Relaxed surfaces of Be3TeSe2 (Imm2)

Miller indices refer to the conventional cell with roughly a = 3.8 Å, b = 11.3 Å, c = 5.3 Å. A slab's termination, or an adsorbate's site, needn't be the most stable one. Unless it was free, the lattice is the bulk crystal's, which may come from another functional.

A (010) slab (9 Be, 6 Se and 3 Te atoms), relaxed in r2SCAN+rVV10 with the first 6 atoms held:
18
Lattice="3.7631 0 0 0 5.3056 0 0 0 29.2743" pbc="T T F"
Se 1.882 2.655 12.77
Be 0 1.398 12.855
Be 1.882 4.051 14.514
Se 0 0.002 14.599
Be 0 1.181 16.504
Te 1.882 2.656 16.504
Se 0 0.046 7.044
Be 1.882 4.381 7.609
Be 0 1.381 8.816
Se 1.882 2.648 8.938
Te 0 0.013 10.863
Be 1.882 3.834 10.868
Se 0 0.014 18.434
Be 1.882 4.056 18.471
Be 0 1.377 20.246
Se 1.882 2.647 20.215
Be 1.882 4.229 21.675
Te 0 0.106 22.359

A (100) slab (18 Be, 12 Se and 6 Te atoms), relaxed in r2SCAN+rVV10:
36
Lattice="5.3056 0 0 0 11.2796 0 0 0 23.6678" pbc="T T F"
Te 0.019 0 6.832
Se 5.29 3.746 7.09
Se 5.29 7.533 7.09
Be 0.91 5.64 7.536
Be 1.097 1.979 7.602
Be 1.097 9.3 7.602
Be 3.942 0 8.865
Se 2.733 1.892 9.038
Be 4.121 3.657 8.985
Te 2.736 5.64 8.997
Be 4.121 7.622 8.985
Se 2.733 9.387 9.038
Te 0.055 0 10.848
Be 1.47 1.979 10.921
Se 0.068 3.734 10.889
Be 1.247 5.64 10.914
Se 0.068 7.546 10.889
Be 1.47 9.301 10.921
Be 4.122 3.661 12.746
Be 4.122 7.619 12.746
Be 3.9 0 12.754
Se 2.721 1.906 12.779
Te 2.708 5.64 12.82
Se 2.721 9.374 12.779
Se 0.08 3.747 14.63
Se 0.08 7.532 14.63
Te 0.083 0 14.67
Be 1.468 1.983 14.683
Be 1.468 9.297 14.683
Be 1.29 5.64 14.803
Be 3.563 0 16.132
Be 3.75 3.661 16.066
Be 3.75 7.619 16.066
Se 2.637 1.893 16.577
Se 2.637 9.386 16.577
Te 2.672 5.64 16.836

A (132) slab (18 Be, 12 Se and 6 Te atoms), relaxed in r2SCAN+rVV10 with the first 12 atoms held:
36
Lattice="6.5104 0 0 -0.0133 9.2083 0 0 0 23.8596" pbc="T T F"
Be 5.479 5.46 10.887
Se 3.234 0.003 10.978
Be 3.129 2.265 10.985
Te 5.422 3.072 10.991
Se 1.099 6.142 11.003
Be 1.141 8.405 11.095
Be 4.391 8.534 12.765
Se 0.025 0.008 12.882
Se 2.147 3.078 12.856
Be 2.042 5.34 12.863
Te 4.334 6.147 12.87
Be 0.067 2.27 12.973
Te 1.187 5.99 6.974
Se 3.35 0.032 7.172
Se 5.382 3.07 7.167
Be 1.481 8.252 7.554
Be 5.587 5.147 7.685
Be 3.536 2.117 7.764
Be 0.018 2.383 8.954
Se 2.146 3.088 9.137
Be 2.197 5.349 9.136
Se 4.294 6.168 9.108
Be 4.206 8.436 9.058
Te -0.007 9.193 9.092
Te 3.232 0.048 14.749
Se 1.056 6.146 14.734
Be 3.261 2.447 14.755
Se 5.431 3.073 14.762
Be 0.951 8.408 14.768
Be 5.483 5.332 14.894
Be 0.184 2.028 16.182
Be 2.479 5.315 16.16
Be 4.699 8.169 16.219
Se 4.422 6.093 16.704
Se 0.042 9.131 16.676
Te 2.199 3.088 16.885
